Relaxed structures: Fm-3m LaMg3(110) on P21/c La2SiO5(100)

4 cells of LaMg3(110) on 3 of La2SiO5(100), with [001] along [010]; the film is strained by +0.4% and −0.4% in the plane and +0.0% along its normal. The learned potential PET-MAD placed the film on the substrate, for up to three pairs of terminations. DFT then relaxed up to 6 Å on each side of the interface, with the rest of the substrate held and the rest of the film rigid, and the same atoms of each slab alone.

The interface (92 La, 60 Mg, 180 O and 36 Si atoms), relaxed in r2SCAN+rVV10:
368
Lattice="0 7.5015 0 -21.035 0 0 0 0 51.2" pbc="T T F"
O -15.654 4.184 6.647
O -8.642 4.184 6.647
O -1.631 4.184 6.647
O -19.16 7.061 6.645
O -12.148 7.061 6.645
O -5.136 7.061 6.645
O -14.341 1.685 6.698
O -7.329 1.685 6.698
O -0.318 1.685 6.698
O -17.847 2.057 6.688
O -10.835 2.057 6.688
O -3.824 2.057 6.688
La -17.958 4.416 6.666
La -10.946 4.416 6.666
La -3.935 4.416 6.666
La -14.452 6.833 6.665
La -7.441 6.833 6.665
La -0.429 6.833 6.665
Si -18.04 0.573 7.277
Si -11.028 0.573 7.277
Si -4.016 0.573 7.277
Si -14.533 3.172 7.282
Si -7.521 3.172 7.282
Si -0.51 3.172 7.282
O -20.223 4.177 7.314
O -13.211 4.177 7.314
O -6.2 4.177 7.314
O -16.719 7.069 7.314
O -9.707 7.069 7.314
O -2.695 7.069 7.314
O -18.285 0.82 8.92
O -11.273 0.82 8.92
O -4.261 0.82 8.92
O -14.779 2.931 8.925
O -7.767 2.931 8.925
O -0.756 2.931 8.925
O -17.904 4.634 8.917
O -10.893 4.634 8.917
O -3.881 4.634 8.917
O -14.398 6.611 8.917
O -7.386 6.611 8.917
O -0.374 6.611 8.917
La -20.242 4.695 9.8
La -13.231 4.695 9.8
La -6.219 4.695 9.8
La -16.737 6.557 9.799
La -9.725 6.557 9.799
La -2.714 6.557 9.799
La -20.517 1.007 10.043
La -13.505 1.007 10.043
La -6.493 1.007 10.043
La -17.01 2.742 10.047
La -9.999 2.742 10.047
La -2.987 2.742 10.047
O -15.774 0.927 10.928
O -8.762 0.927 10.928
O -1.751 0.927 10.928
O -19.28 2.817 10.93
O -12.268 2.817 10.93
O -5.257 2.817 10.93
O -15.509 4.762 10.998
O -8.498 4.762 10.998
O -1.486 4.762 10.998
O -19.015 6.491 10.998
O -12.003 6.491 10.998
O -4.991 6.491 10.998
O -20.421 0.531 12.51
O -13.409 0.531 12.51
O -6.398 0.531 12.51
O -16.915 3.22 12.51
O -9.903 3.22 12.51
O -2.892 3.22 12.51
Si -15.702 4.335 12.561
Si -8.691 4.335 12.561
Si -1.679 4.335 12.561
Si -19.208 6.917 12.561
Si -12.196 6.917 12.561
Si -5.185 6.917 12.561
O -17.942 0.281 13.139
O -10.931 0.281 13.139
O -3.919 0.281 13.139
O -14.437 3.47 13.139
O -7.425 3.47 13.139
O -0.413 3.47 13.139
La -15.607 1.155 13.357
La -8.595 1.155 13.357
La -1.584 1.155 13.357
La -19.113 2.596 13.357
La -12.101 2.596 13.357
La -5.089 2.596 13.357
O -19.446 5.646 13.516
O -15.941 5.607 13.516
O -12.435 5.646 13.516
O -8.929 5.607 13.516
O -5.423 5.646 13.516
O -1.917 5.607 13.516
O -20.749 1.856 15.147
O -17.244 1.895 15.147
O -13.738 1.856 15.147
O -10.232 1.895 15.147
O -6.726 1.856 15.147
O -3.22 1.895 15.147
La -14.071 4.905 15.306
La -7.06 4.905 15.306
La -0.048 4.905 15.306
La -17.577 6.347 15.306
La -10.566 6.347 15.306
La -3.554 6.347 15.306
O -18.747 4.032 15.524
O -11.736 4.032 15.524
O -4.724 4.032 15.524
O -15.242 7.221 15.524
O -8.23 7.221 15.524
O -1.218 7.221 15.524
Si -20.988 0.585 16.102
Si -13.976 0.585 16.102
Si -6.964 0.585 16.102
Si -17.482 3.166 16.102
Si -10.47 3.166 16.102
Si -3.459 3.166 16.102
O -16.269 4.281 16.153
O -9.257 4.281 16.153
O -2.246 4.281 16.153
O -19.775 6.971 16.153
O -12.763 6.971 16.153
O -5.751 6.971 16.153
O -14.173 0.994 17.679
O -7.161 0.994 17.679
O -0.149 0.994 17.679
O -17.679 2.757 17.679
O -10.667 2.757 17.679
O -3.655 2.757 17.679
O -20.919 4.699 17.734
O -13.908 4.699 17.734
O -6.896 4.699 17.734
O -17.413 6.553 17.734
O -10.402 6.553 17.734
O -3.39 6.553 17.734
La -16.173 4.686 18.627
La -9.161 4.686 18.627
La -2.149 4.686 18.627
La -19.678 6.566 18.627
La -12.667 6.566 18.627
La -5.655 6.566 18.627
La -16.468 0.935 18.83
La -9.456 0.935 18.83
La -2.444 0.935 18.83
La -19.974 2.816 18.83
La -12.962 2.816 18.83
La -5.95 2.816 18.83
O -18.733 0.948 19.723
O -11.721 0.948 19.723
O -4.709 0.948 19.723
O -15.227 2.802 19.723
O -8.215 2.802 19.723
O -1.203 2.802 19.723
O -18.467 4.744 19.778
O -11.456 4.744 19.778
O -4.444 4.744 19.778
O -14.962 6.508 19.778
O -7.95 6.508 19.778
O -0.938 6.508 19.778
O -16.371 0.531 21.304
O -9.36 0.531 21.304
O -2.348 0.531 21.304
O -19.877 3.22 21.304
O -12.866 3.22 21.304
O -5.854 3.22 21.304
Si -18.664 4.335 21.355
Si -11.652 4.335 21.355
Si -4.641 4.335 21.355
Si -15.158 6.917 21.355
Si -8.147 6.917 21.355
Si -1.135 6.917 21.355
O -20.904 0.281 21.933
O -13.893 0.281 21.933
O -6.881 0.281 21.933
O -17.399 3.47 21.933
O -10.387 3.47 21.933
O -3.375 3.47 21.933
La -18.569 1.155 22.15
La -11.557 1.155 22.15
La -4.545 1.155 22.15
La -15.063 2.596 22.15
La -8.051 2.596 22.15
La -1.04 2.596 22.15
O -18.902 5.607 22.31
O -15.397 5.646 22.31
O -11.891 5.607 22.31
O -8.385 5.646 22.31
O -4.879 5.607 22.31
O -1.373 5.646 22.31
O -20.206 1.895 23.941
O -16.7 1.856 23.941
O -13.194 1.895 23.941
O -9.688 1.856 23.941
O -6.182 1.895 23.941
O -2.676 1.856 23.941
La -17.033 4.905 24.1
La -10.022 4.905 24.1
La -3.01 4.905 24.1
La -20.539 6.347 24.1
La -13.528 6.347 24.1
La -6.516 6.347 24.1
O -14.698 4.032 24.318
O -7.686 4.032 24.318
O -0.674 4.032 24.318
O -18.204 7.221 24.318
O -11.192 7.221 24.318
O -4.18 7.221 24.318
Si -16.938 0.585 24.896
Si -9.926 0.585 24.896
Si -2.915 0.585 24.896
Si -20.444 3.166 24.896
Si -13.432 3.166 24.896
Si -6.421 3.166 24.896
O -19.231 4.281 24.947
O -12.219 4.281 24.947
O -5.208 4.281 24.947
O -15.725 6.971 24.947
O -8.713 6.971 24.947
O -1.702 6.971 24.947
O -17.133 0.996 26.467
O -10.127 0.986 26.475
O -3.105 1 26.471
O -20.645 2.764 26.475
O -13.622 2.75 26.471
O -6.616 2.755 26.467
O -16.875 4.68 26.529
O -9.864 4.712 26.531
O -2.838 4.688 26.533
O -20.382 6.54 26.531
O -13.355 6.564 26.533
O -6.357 6.572 26.529
La -19.142 4.694 27.424
La -12.139 4.71 27.41
La -5.115 4.721 27.415
La -15.633 6.531 27.415
La -1.621 6.542 27.41
La -8.624 6.558 27.424
La -19.42 0.92 27.629
La -5.401 0.946 27.637
La -15.918 2.804 27.637
La -8.902 2.83 27.629
La -12.409 0.927 27.663
La -1.892 2.823 27.663
O -14.693 0.909 28.515
O -0.667 0.914 28.496
O -7.678 0.954 28.503
O -18.196 2.796 28.503
O -11.184 2.836 28.496
O -4.176 2.841 28.514
O -7.379 4.681 28.526
O -17.897 6.571 28.525
O -14.425 4.684 28.592
O -3.908 6.566 28.593
O -0.389 4.739 28.655
O -10.907 6.511 28.655
O -19.362 0.405 30.131
O -5.344 0.588 30.136
O -15.861 3.162 30.136
O -8.845 3.345 30.13
Si -7.562 4.385 30.14
Si -18.079 6.866 30.139
O -12.363 0.517 30.162
O -1.846 3.233 30.161
Si -14.624 4.276 30.188
Si -0.544 4.258 30.232
Si -11.062 6.993 30.232
Si -4.107 6.975 30.189
O -9.892 0.559 30.632
O -20.41 3.191 30.633
O -2.87 0.421 30.673
O -13.387 3.329 30.672
O -16.886 0.287 30.785
La -0.58 0.908 30.844
La -11.097 2.84 30.843
O -6.369 3.463 30.786
La -14.581 1.014 30.874
La -7.625 1.015 30.877
La -18.143 2.734 30.877
La -4.064 2.735 30.874
O -18.115 5.441 30.908
O -7.597 5.81 30.91
O -14.967 5.608 31.026
O -4.45 5.644 31.026
O -0.669 5.553 31.201
O -11.186 5.698 31.201
La -6.044 5.386 32.744
La -16.561 5.861 32.743
La -0.589 5.474 33.542
La -11.107 5.769 33.542
Mg -19.185 0.26 34.096
Mg -8.668 3.481 34.096
Mg -5.874 1.82 34.208
Mg -16.391 1.921 34.209
Mg -13.893 3.82 34.164
Mg -3.374 7.424 34.164
Mg -8.35 0.028 34.31
Mg -0.758 1.85 34.344
Mg -11.276 1.891 34.343
Mg -18.865 3.714 34.311
Mg -3.376 3.776 34.278
Mg -13.894 7.466 34.278
Mg -16.429 4.005 36.413
Mg -5.907 3.967 36.399
Mg -5.912 7.236 36.412
Mg -16.424 7.274 36.398
Mg -0.659 3.829 36.638
Mg -11.167 3.879 36.604
Mg -11.176 7.413 36.638
Mg -0.65 7.362 36.604
Mg -8.574 5.582 36.737
Mg -19.091 5.659 36.738
Mg -13.766 5.642 36.815
Mg -3.249 5.599 36.815
La -3.305 1.839 36.864
La -19.041 1.852 36.889
La -13.822 1.9 36.864
La -8.524 1.888 36.889
Mg -16.421 1.87 39.395
Mg -11.162 1.87 39.395
Mg -5.903 1.87 39.395
Mg -0.644 1.87 39.395
Mg -19.05 3.745 39.395
Mg -13.791 3.745 39.395
Mg -8.533 3.745 39.395
Mg -3.274 3.745 39.395
La -16.421 5.621 39.395
La -11.162 5.621 39.395
La -5.903 5.621 39.395
La -0.644 5.621 39.395
Mg -19.05 7.496 39.395
Mg -13.791 7.496 39.395
Mg -8.533 7.496 39.395
Mg -3.274 7.496 39.395
La -19.052 1.872 42.049
La -13.793 1.872 42.049
La -8.535 1.872 42.049
La -3.276 1.872 42.049
Mg -16.422 3.771 41.968
Mg -11.163 3.771 41.968
Mg -5.904 3.771 41.968
Mg -0.645 3.771 41.968
Mg -19.052 5.617 42.039
Mg -13.793 5.617 42.039
Mg -8.535 5.617 42.039
Mg -3.276 5.617 42.039
Mg -16.422 7.469 41.969
Mg -11.163 7.469 41.969
Mg -5.904 7.469 41.969
Mg -0.646 7.469 41.969
Mg -16.426 1.867 44.397
Mg -11.168 1.867 44.397
Mg -5.909 1.867 44.397
Mg -0.65 1.867 44.397
La -16.43 5.617 44.585
La -11.171 5.617 44.585
La -5.912 5.617 44.585
La -0.654 5.617 44.585
Mg -19.059 0.086 44.728
Mg -13.8 0.086 44.728
Mg -8.541 0.086 44.728
Mg -3.283 0.086 44.728
Mg -19.058 3.649 44.733
Mg -13.799 3.649 44.733
Mg -8.54 3.649 44.733
Mg -3.281 3.649 44.733

The strained slab of Fm-3m LaMg3(110) alone (20 La and 60 Mg atoms), relaxed in r2SCAN+rVV10:
80
Lattice="0 7.5015 0 -21.035 0 0 0 0 24" pbc="T T F"
Mg -19.082 0.082 6.615
Mg -13.821 0.085 6.613
Mg -8.563 0.085 6.609
Mg -3.307 0.088 6.61
Mg -19.082 3.645 6.615
Mg -13.821 3.641 6.611
Mg -8.563 3.64 6.607
Mg -3.306 3.638 6.607
La -16.449 5.614 6.726
La -11.191 5.613 6.73
La -5.933 5.613 6.732
La -0.678 5.614 6.728
Mg -16.452 1.863 6.963
Mg -11.192 1.864 6.963
Mg -5.934 1.863 6.963
Mg -0.674 1.864 6.964
La -19.076 1.863 9.344
La -13.82 1.863 9.343
La -8.56 1.863 9.342
La -3.3 1.864 9.343
Mg -19.078 5.614 9.332
Mg -13.819 5.614 9.331
Mg -8.561 5.614 9.331
Mg -3.302 5.614 9.33
Mg -16.449 3.772 9.403
Mg -11.191 3.769 9.406
Mg -5.931 3.769 9.406
Mg -0.671 3.771 9.405
Mg -16.449 7.456 9.403
Mg -11.191 7.459 9.405
Mg -5.93 7.459 9.406
Mg -0.671 7.458 9.404
Mg -16.447 1.864 12.01
Mg -11.188 1.864 12.01
Mg -5.929 1.864 12.01
Mg -0.67 1.864 12.01
Mg -19.076 3.739 12.01
Mg -13.817 3.739 12.01
Mg -8.559 3.739 12.01
Mg -3.3 3.739 12.01
La -16.447 5.614 12.01
La -11.188 5.614 12.01
La -5.929 5.614 12.01
La -0.67 5.614 12.01
Mg -19.076 7.49 12.01
Mg -13.817 7.49 12.01
Mg -8.559 7.49 12.01
Mg -3.3 7.49 12.01
Mg -16.448 3.764 14.584
Mg -11.189 3.764 14.584
Mg -5.93 3.764 14.584
Mg -0.671 3.764 14.584
Mg -16.448 7.463 14.585
Mg -11.189 7.463 14.585
Mg -5.93 7.463 14.585
Mg -0.672 7.463 14.585
La -19.078 1.866 14.665
La -13.819 1.866 14.665
La -8.561 1.866 14.665
La -3.302 1.866 14.665
Mg -19.078 5.611 14.655
Mg -13.819 5.611 14.655
Mg -8.561 5.611 14.655
Mg -3.302 5.611 14.655
Mg -16.452 1.861 17.013
Mg -11.194 1.861 17.013
Mg -5.935 1.861 17.013
Mg -0.676 1.861 17.013
La -16.456 5.611 17.201
La -11.197 5.611 17.201
La -5.938 5.611 17.201
La -0.68 5.611 17.201
Mg -19.085 0.08 17.344
Mg -13.826 0.08 17.344
Mg -8.567 0.08 17.344
Mg -3.309 0.08 17.344
Mg -19.084 3.643 17.348
Mg -13.825 3.643 17.348
Mg -8.566 3.643 17.348
Mg -3.307 3.643 17.348
